Relaxed crystal structures

KNbOBr4 (C2), relaxed in r2SCAN+rVV10:
{"group": "C2", "cell": {"a": 13.172, "b": 4, "c": 7.528, "beta": 107.1}, "sites": [["K", "2a", 0, 0, 0], ["Nb", "2b", 0, 0.5641, 0.5], ["O", "2b", 0, 0.0045, 0.5], ["Br", "4c", 0.1412, 0.4951, 0.3326], ["Br", "4c", 0.1448, 0.4958, 0.8109]]}

KBrO3 (R3m), relaxed in r2SCAN+rVV10:
{"group": "R3m", "cell": {"a": 5.909, "c": 8.034}, "sites": [["K", "3a", 0, 0, 0], ["Br", "3a", 0, 0, 0.485], ["O", "9b", 0.1478, -0.1478, 0.3981]]}

KNbO3 (R3m), relaxed in r2SCAN+rVV10:
{"group": "R3m", "cell": {"a": 5.66, "c": 6.955}, "sites": [["K", "3a", 0, 0, 0.015], ["Nb", "3a", 0, 0, 0.5266], ["O", "9b", 0.1673, -0.1673, 0.3333]]}

K2NbOBr5 (Imm2), relaxed in r2SCAN+rVV10:
{"group": "Imm2", "cell": {"a": 12.453, "b": 10.445, "c": 4.087}, "sites": [["Nb", "2a", 0, 0, 0.575], ["O", "2a", 0, 0, 0.0022], ["K", "4c", 0.3117, 0, 1.0019], ["Br", "8e", 0.1437, 0.1709, 0.4941], ["Br", "2b", 0.5, 0, 0.5023]]}

K2NbOBr4 (P4mm), relaxed in r2SCAN+rVV10:
{"group": "P4mm", "cell": {"a": 7.63, "c": 3.971}, "sites": [["Nb", "1a", 0, 0, 0.566], ["O", "1a", 0, 0, 0.0206], ["K", "2c", 0.5, 0, 0.0138], ["Br", "4d", 0.2446, 0.2446, 0.5125]]}

KNbBr6 (Cm), relaxed in r2SCAN+rVV10:
{"group": "Cm", "cell": {"a": 12.424, "b": 7.339, "c": 7.506, "beta": 128.25}, "sites": [["Nb", "2a", 0, 0, 0], ["K", "2a", 0.2437, 0, 0.7491], ["Br", "2a", 0.2529, 0, 0.1861], ["Br", "2a", 0.7516, 0, 0.8372], ["Br", "4b", 0.9556, 0.2381, 0.7178], ["Br", "4b", 0.0458, 0.2484, 0.2734]]}

K2NbOBr5 (P2), no spin, relaxed in r2SCAN+rVV10:
{"group": "P2", "cell": {"a": 8.257, "b": 4.042, "c": 8.543, "beta": 85.39}, "sites": [["Nb", "1a", 0, 0.57, 0], ["O", "1a", 0, 0.0036, 0], ["K", "2e", 0.373, -0.0026, 0.2608], ["Br", "2e", 0.3067, 0.4962, 0.937], ["Br", "2e", 0.0389, 0.4938, 0.2897], ["Br", "1d", 0.5, 0.4974, 0.5]]}

K3NbO2Br4 (Amm2), relaxed in r2SCAN+rVV10:
{"group": "Amm2", "cell": {"a": 16.653, "b": 5.541, "c": 5.577}, "sites": [["Nb", "2a", 0, 0, 0.05], ["O", "4d", 0, 0.2502, 0.2576], ["Br", "4c", 0.158, 0, -0.0007], ["K", "4c", 0.2635, 0, 0.4987], ["Br", "4c", 0.3822, 0, -0.0023], ["K", "2b", 0.5, 0, 0.4976]]}

KNbOBr4 (C2), no spin, relaxed in r2SCAN+rVV10:
{"group": "I2", "cell": {"a": 7.528, "b": 4, "c": 13.109, "beta": 106.19}, "sites": [["Nb", "2a", 0, 0.57, 0], ["O", "2a", 0, 0.0103, 0], ["K", "2b", 0.5, 0.0058, 0], ["Br", "4c", 0.3085, 0.5009, 0.1412], ["Br", "4c", 0.8339, 0.5016, 0.1448]]}

K2NbOBr5 (Imm2), relaxed in optB86b-vdW:
{"group": "Imm2", "cell": {"a": 12.49, "b": 10.486, "c": 4.079}, "sites": [["Nb", "2a", 0, 0, 0.563], ["O", "2a", 0, 0, -0.0042], ["K", "4c", 0.3112, 0, 0.9937], ["Br", "8e", 0.1434, 0.1712, 0.4855], ["Br", "2b", 0.5, 0, 0.4943]]}

KNbOBr4 (C2), relaxed in optB86b-vdW:
{"group": "C2", "cell": {"a": 13.203, "b": 3.996, "c": 7.532, "beta": 107}, "sites": [["K", "2a", 0, 0, 0], ["Nb", "2b", 0, 0.5604, 0.5], ["O", "2b", 0, 0.0065, 0.5], ["Br", "4c", 0.1419, 0.4956, 0.3329], ["Br", "4c", 0.145, 0.496, 0.8113]]}

KBr (Fm-3m), relaxed in optB86b-vdW:
{"group": "Fm-3m", "cell": {"a": 6.56}, "sites": [["K", "4a", 0, 0, 0], ["Br", "4b", 0.5, 0.5, 0.5]]}

K2NbOBr5 (P4mm), relaxed in r2SCAN+rVV10:
{"group": "P4mm", "cell": {"a": 7.661, "c": 4.222}, "sites": [["Nb", "1a", 0, 0, 0.573], ["O", "1a", 0, 0, -0.0136], ["K", "2c", 0.5, 0, 0.9884], ["Br", "4d", 0.2326, 0.2326, 0.4823], ["Br", "1b", 0.5, 0.5, 0.9846]]}
